Relaxed structures: P-6m2 GaSe(0001) on P63mc ZnO(0001)A

3 cells of GaSe(0001) on 4 of ZnO(0001)A, with [1-100] along [11-20]; the film is strained by −0.7% and −0.7% in the plane and +0.6% along its normal. The learned potential PET-MAD placed the film on the substrate, for up to three pairs of terminations. DFT then relaxed up to 6 Å on each side of the interface, with the rest of the substrate held and the rest of the film rigid, and the same atoms of each slab alone.

The interface (24 Ga, 36 O, 24 Se and 36 Zn atoms), relaxed in r2SCAN+rVV10:
120
Lattice="6.4641 0 0 -3.232 5.5981 0 0 0 67.2" pbc="T T F"
O 1.612 0.902 6.93
O -0.032 3.749 6.936
O 3.259 3.75 6.934
Zn -1.618 4.667 7.439
Zn 0.236 2.005 7.512
Zn 2.99 2.005 7.509
Zn 1.613 4.393 7.502
O 3.242 1.861 9.448
O 1.615 4.678 9.445
O -0.012 1.861 9.452
O -1.617 4.666 9.489
Zn 1.615 0.912 10.088
Zn 4.846 0.931 10.091
Zn -0.019 3.743 10.086
Zn 3.249 3.742 10.086
O 1.616 0.933 12.057
O 4.848 0.933 12.057
O 0 3.732 12.057
O 3.232 3.732 12.057
Zn 0 1.866 12.683
Zn 3.232 1.866 12.683
Zn -1.616 4.665 12.683
Zn 1.616 4.665 12.683
O 0 1.866 14.658
O 3.232 1.866 14.658
O -1.616 4.665 14.658
O 1.616 4.665 14.658
Zn 1.616 0.933 15.284
Zn 4.848 0.933 15.284
Zn 0 3.732 15.284
Zn 3.232 3.732 15.284
O 1.616 0.933 17.259
O 4.848 0.933 17.259
O 0 3.732 17.259
O 3.232 3.732 17.259
Zn 0 1.866 17.884
Zn 3.232 1.866 17.884
Zn -1.616 4.665 17.884
Zn 1.616 4.665 17.884
O 0 1.866 19.86
O 3.232 1.866 19.86
O -1.616 4.665 19.86
O 1.616 4.665 19.86
Zn 1.616 0.933 20.485
Zn 4.848 0.933 20.485
Zn 0 3.732 20.485
Zn 3.232 3.732 20.485
O 1.616 0.933 22.461
O 4.848 0.933 22.461
O 0 3.732 22.461
O 3.232 3.732 22.461
Zn 0 1.866 23.086
Zn 3.232 1.866 23.086
Zn -1.616 4.665 23.086
Zn 1.616 4.665 23.086
O 3.237 1.872 25.028
O 0.002 1.93 25.061
O -1.56 4.644 25.061
O 1.572 4.639 25.061
Zn 1.595 0.927 25.6
Zn 4.876 0.923 25.601
Zn 3.239 3.765 25.602
Zn 0.005 3.738 25.922
O 4.832 0.947 27.548
O 1.641 0.965 27.545
O 3.252 3.718 27.549
Zn 3.241 1.875 27.843
O 0.009 3.743 27.987
Zn -0.001 1.72 28.427
Zn 1.77 4.747 28.427
Zn -1.738 4.765 28.426
O 0.013 0.014 29.459
Se 2.207 0.04 31.322
Se -1.062 1.925 31.324
Se 2.171 3.746 31.327
Ga 4.342 0.034 32.487
Ga 1.1 1.903 32.491
Ga -2.123 3.777 32.488
Ga 4.351 0.041 34.918
Ga 1.103 1.896 34.919
Ga -2.129 3.782 34.918
Se 2.185 0.04 36.088
Se -1.047 1.906 36.088
Se 2.185 3.772 36.088
Se 0.029 0.042 39.373
Se 3.261 1.908 39.373
Se 0.029 3.774 39.373
Ga 2.184 0.042 40.541
Ga -1.048 1.908 40.541
Ga 2.184 3.774 40.541
Ga 2.184 0.04 42.973
Ga -1.048 1.906 42.973
Ga 2.184 3.772 42.973
Se 0.029 0.04 44.145
Se 3.261 1.906 44.145
Se 0.029 3.772 44.145
Se 2.185 0.041 47.436
Se -1.047 1.907 47.436
Se 2.185 3.773 47.436
Ga 4.34 0.041 48.605
Ga 1.108 1.907 48.605
Ga -2.124 3.773 48.605
Ga 4.34 0.04 51.038
Ga 1.108 1.906 51.038
Ga -2.124 3.772 51.038
Se 2.185 0.04 52.208
Se -1.047 1.906 52.208
Se 2.185 3.772 52.208
Se 0.029 0.042 55.493
Se 3.261 1.908 55.493
Se 0.029 3.774 55.493
Ga 2.184 0.042 56.663
Ga -1.048 1.908 56.663
Ga 2.184 3.774 56.663
Ga 2.182 0.039 59.101
Ga -1.05 1.905 59.101
Ga 2.183 3.771 59.101
Se 0.029 0.04 60.274
Se 3.261 1.906 60.274
Se 0.029 3.772 60.274

The strained slab of P-6m2 GaSe(0001) alone (24 Ga and 24 Se atoms), relaxed in r2SCAN+rVV10:
48
Lattice="6.4641 0 0 -3.232 5.5981 0 0 0 43.2" pbc="T T F"
Se 2.196 0.045 7.116
Se -1.037 1.912 7.117
Se 2.194 3.778 7.116
Ga 4.349 0.046 8.289
Ga 1.116 1.91 8.289
Ga -2.116 3.778 8.288
Ga 4.347 0.048 10.728
Ga 1.115 1.914 10.727
Ga -2.117 3.78 10.728
Se 2.192 0.049 11.897
Se -1.04 1.915 11.897
Se 2.192 3.781 11.897
Se 0.035 0.05 15.182
Se 3.267 1.916 15.182
Se 0.035 3.783 15.182
Ga 2.19 0.05 16.35
Ga -1.042 1.917 16.35
Ga 2.19 3.783 16.35
Ga 2.19 0.048 18.783
Ga -1.042 1.914 18.783
Ga 2.19 3.78 18.783
Se 0.035 0.049 19.954
Se 3.267 1.915 19.954
Se 0.035 3.781 19.954
Se 2.192 0.049 23.245
Se -1.04 1.915 23.245
Se 2.192 3.781 23.245
Ga 4.346 0.049 24.414
Ga 1.114 1.915 24.414
Ga -2.118 3.781 24.414
Ga 4.347 0.048 26.848
Ga 1.114 1.914 26.848
Ga -2.118 3.78 26.848
Se 2.192 0.049 28.018
Se -1.04 1.915 28.018
Se 2.192 3.781 28.018
Se 0.035 0.05 31.303
Se 3.267 1.916 31.303
Se 0.035 3.783 31.303
Ga 2.191 0.05 32.472
Ga -1.041 1.916 32.472
Ga 2.191 3.782 32.472
Ga 2.189 0.047 34.911
Ga -1.043 1.913 34.911
Ga 2.189 3.779 34.911
Se 0.035 0.048 36.084
Se 3.267 1.914 36.084
Se 0.035 3.78 36.084

The interface (24 Ga, 36 O, 24 Se and 36 Zn atoms), relaxed in r2SCAN+rVV10:
120
Lattice="6.4641 0 0 -3.232 5.5981 0 0 0 67.2" pbc="T T F"
Zn -1.614 2.807 6.726
O 1.618 0.937 7.639
O 4.848 1.047 7.554
O -0.098 3.687 7.561
O 3.324 3.684 7.56
Zn 1.617 4.67 7.961
Zn 0.111 1.802 8.33
Zn 3.121 1.805 8.332
Zn -1.62 4.796 8.339
O 1.618 4.664 10.034
O -0.006 1.868 10.275
O 3.228 1.867 10.28
O -1.617 4.662 10.281
Zn 4.846 0.889 10.825
Zn 0.039 3.752 10.828
Zn 3.193 3.751 10.83
Zn 1.614 0.933 10.87
O 1.616 0.933 12.812
O 4.848 0.933 12.812
O 0 3.732 12.812
O 3.232 3.732 12.812
Zn 0 1.866 13.438
Zn 3.232 1.866 13.438
Zn -1.616 4.665 13.438
Zn 1.616 4.665 13.438
O 0 1.866 15.413
O 3.232 1.866 15.413
O -1.616 4.665 15.413
O 1.616 4.665 15.413
Zn 1.616 0.933 16.039
Zn 4.848 0.933 16.039
Zn 0 3.732 16.039
Zn 3.232 3.732 16.039
O 1.616 0.933 18.014
O 4.848 0.933 18.014
O 0 3.732 18.014
O 3.232 3.732 18.014
Zn 0 1.866 18.64
Zn 3.232 1.866 18.64
Zn -1.616 4.665 18.64
Zn 1.616 4.665 18.64
O 0 1.866 20.615
O 3.232 1.866 20.615
O -1.616 4.665 20.615
O 1.616 4.665 20.615
Zn 1.616 0.933 21.24
Zn 4.848 0.933 21.24
Zn 0 3.732 21.24
Zn 3.232 3.732 21.24
O 1.616 0.933 23.216
O 4.848 0.933 23.216
O 0 3.732 23.216
O 3.232 3.732 23.216
Zn 0 1.866 23.841
Zn 3.232 1.866 23.841
Zn -1.616 4.665 23.841
Zn 1.616 4.665 23.841
O -0.032 1.824 25.818
O 3.213 1.917 25.818
O -1.561 4.659 25.818
O 1.617 4.665 25.78
Zn 1.617 0.934 26.362
Zn 4.785 0.887 26.483
Zn 0.073 3.699 26.484
Zn 3.226 3.812 26.483
O 1.618 0.937 28.429
O 4.663 0.956 28.422
O 0.08 3.565 28.426
O 3.341 3.89 28.424
Zn -0.125 1.71 28.709
Zn 3.159 2.06 28.705
Zn -1.414 4.638 28.706
Se -0.502 0.983 31.501
Se 2.711 2.818 31.497
Se -0.537 4.716 31.496
Ga 1.634 4.703 32.631
Ga 1.636 0.973 32.692
Ga -1.598 2.841 32.668
Ga 1.635 0.974 35.108
Ga -1.598 2.841 35.097
Ga 1.634 4.706 35.081
Se -0.52 0.974 36.264
Se 2.712 2.84 36.264
Se -0.52 4.706 36.264
Se 1.636 0.974 39.555
Se -1.596 2.84 39.555
Se 1.636 4.707 39.555
Ga 3.791 0.975 40.724
Ga 0.559 2.841 40.724
Ga -2.673 4.707 40.724
Ga 3.791 0.974 43.157
Ga 0.559 2.84 43.157
Ga -2.673 4.706 43.157
Se 1.636 0.974 44.328
Se -1.596 2.84 44.328
Se 1.636 4.706 44.328
Se -0.521 0.976 47.613
Se 2.712 2.842 47.613
Se -0.521 4.708 47.613
Ga 1.634 0.976 48.781
Ga -1.598 2.842 48.781
Ga 1.634 4.708 48.781
Ga 1.635 0.974 51.214
Ga -1.597 2.84 51.214
Ga 1.635 4.706 51.214
Se -0.52 0.974 52.385
Se 2.712 2.84 52.385
Se -0.52 4.706 52.385
Se 1.636 0.974 55.676
Se -1.596 2.84 55.676
Se 1.636 4.707 55.676
Ga 3.792 0.974 56.845
Ga 0.56 2.84 56.845
Ga -2.672 4.706 56.845
Ga 3.791 0.971 59.284
Ga 0.559 2.836 59.284
Ga -2.673 4.703 59.284
Se 1.637 0.971 60.456
Se -1.595 2.837 60.456
Se 1.637 4.703 60.456

The strained slab of P-6m2 GaSe(0001) alone (24 Ga and 24 Se atoms), relaxed in r2SCAN+rVV10:
48
Lattice="6.4641 0 0 -3.232 5.5981 0 0 0 43.2" pbc="T T F"
Se -0.521 0.978 7.114
Se 2.712 2.843 7.114
Se -0.52 4.709 7.115
Ga 1.633 0.977 8.287
Ga -1.598 2.842 8.287
Ga 1.633 4.708 8.286
Ga 1.636 0.979 10.725
Ga -1.596 2.845 10.724
Ga 1.635 4.711 10.725
Se -0.52 0.979 11.894
Se 2.712 2.845 11.894
Se -0.52 4.711 11.894
Se 1.637 0.98 15.185
Se -1.595 2.846 15.185
Se 1.637 4.712 15.185
Ga 3.791 0.98 16.354
Ga 0.559 2.846 16.354
Ga -2.673 4.712 16.354
Ga 3.791 0.979 18.787
Ga 0.559 2.845 18.787
Ga -2.673 4.711 18.787
Se 1.636 0.979 19.957
Se -1.595 2.845 19.957
Se 1.637 4.711 19.957
Se -0.52 0.981 23.242
Se 2.712 2.847 23.242
Se -0.52 4.713 23.242
Ga 1.635 0.981 24.411
Ga -1.597 2.847 24.411
Ga 1.635 4.713 24.411
Ga 1.635 0.979 26.843
Ga -1.597 2.845 26.843
Ga 1.635 4.711 26.843
Se -0.52 0.979 28.015
Se 2.712 2.845 28.015
Se -0.52 4.711 28.015
Se 1.637 0.98 31.306
Se -1.595 2.846 31.306
Se 1.637 4.712 31.306
Ga 3.792 0.98 32.474
Ga 0.56 2.846 32.474
Ga -2.672 4.712 32.474
Ga 3.791 0.976 34.913
Ga 0.559 2.842 34.913
Ga -2.673 4.708 34.913
Se 1.637 0.977 36.086
Se -1.595 2.843 36.086
Se 1.637 4.709 36.086

The interface (24 Ga, 36 O, 24 Se and 36 Zn atoms), relaxed in r2SCAN+rVV10:
120
Lattice="6.4641 0 0 -3.232 5.5981 0 0 0 67.2" pbc="T T F"
Zn -1.614 2.807 6.729
O 1.618 0.937 7.642
O 4.848 1.047 7.557
O -0.098 3.687 7.563
O 3.324 3.684 7.563
Zn 1.617 4.67 7.963
Zn 0.111 1.802 8.332
Zn 3.121 1.805 8.334
Zn -1.62 4.796 8.341
O 1.618 4.664 10.037
O -0.006 1.868 10.277
O 3.228 1.867 10.283
O -1.617 4.662 10.284
Zn 4.846 0.889 10.828
Zn 0.039 3.752 10.83
Zn 3.193 3.751 10.832
Zn 1.614 0.933 10.872
O 1.616 0.933 12.815
O 4.848 0.933 12.815
O 0 3.732 12.815
O 3.232 3.732 12.815
Zn 0 1.866 13.44
Zn 3.232 1.866 13.44
Zn -1.616 4.665 13.44
Zn 1.616 4.665 13.44
O 0 1.866 15.415
O 3.232 1.866 15.415
O -1.616 4.665 15.415
O 1.616 4.665 15.415
Zn 1.616 0.933 16.041
Zn 4.848 0.933 16.041
Zn 0 3.732 16.041
Zn 3.232 3.732 16.041
O 1.616 0.933 18.017
O 4.848 0.933 18.017
O 0 3.732 18.017
O 3.232 3.732 18.017
Zn 0 1.866 18.642
Zn 3.232 1.866 18.642
Zn -1.616 4.665 18.642
Zn 1.616 4.665 18.642
O 0 1.866 20.617
O 3.232 1.866 20.617
O -1.616 4.665 20.617
O 1.616 4.665 20.617
Zn 1.616 0.933 21.243
Zn 4.848 0.933 21.243
Zn 0 3.732 21.243
Zn 3.232 3.732 21.243
O 1.616 0.933 23.218
O 4.848 0.933 23.218
O 0 3.732 23.218
O 3.232 3.732 23.218
Zn 0 1.866 23.844
Zn 3.232 1.866 23.844
Zn -1.616 4.665 23.844
Zn 1.616 4.665 23.844
O -0.037 1.824 25.821
O 3.206 1.918 25.82
O -1.563 4.658 25.82
O 1.614 4.666 25.782
Zn 1.612 0.933 26.366
Zn 4.778 0.888 26.484
Zn 0.071 3.7 26.488
Zn 3.223 3.813 26.487
O 1.607 0.933 28.433
O 4.65 0.954 28.424
O 0.076 3.561 28.429
O 3.339 3.888 28.428
Zn -0.136 1.706 28.706
Zn 3.145 2.059 28.707
Zn -1.416 4.635 28.717
Se 5.85 0.942 31.5
Se 2.598 2.781 31.497
Se -0.652 4.675 31.509
Ga 1.524 4.666 32.637
Ga 1.52 0.938 32.695
Ga 4.751 2.795 32.672
Ga 1.521 0.933 35.112
Ga 4.752 2.799 35.102
Ga 1.521 4.665 35.086
Se 5.83 0.933 36.269
Se 2.598 2.799 36.269
Se -0.634 4.665 36.269
Se 3.673 0.935 39.554
Se 0.441 2.801 39.554
Se 3.673 4.667 39.554
Ga 5.828 0.935 40.722
Ga 2.596 2.801 40.722
Ga -0.636 4.667 40.722
Ga 5.829 0.932 43.155
Ga 2.596 2.799 43.155
Ga -0.636 4.665 43.155
Se 3.674 0.933 44.327
Se 0.441 2.799 44.327
Se 3.673 4.665 44.327
Se 5.83 0.933 47.617
Se 2.598 2.799 47.617
Se -0.634 4.665 47.617
Ga 1.52 0.933 48.786
Ga 4.753 2.799 48.786
Ga 1.521 4.665 48.786
Ga 1.521 0.932 51.22
Ga 4.753 2.798 51.22
Ga 1.521 4.664 51.22
Se 5.83 0.933 52.39
Se 2.598 2.799 52.39
Se -0.634 4.665 52.39
Se 3.673 0.935 55.675
Se 0.441 2.801 55.675
Se 3.673 4.667 55.675
Ga 5.829 0.934 56.844
Ga 2.597 2.8 56.844
Ga -0.635 4.666 56.844
Ga 5.827 0.931 59.283
Ga 2.595 2.797 59.283
Ga -0.637 4.663 59.283
Se 3.673 0.932 60.456
Se 0.441 2.798 60.456
Se 3.673 4.664 60.456
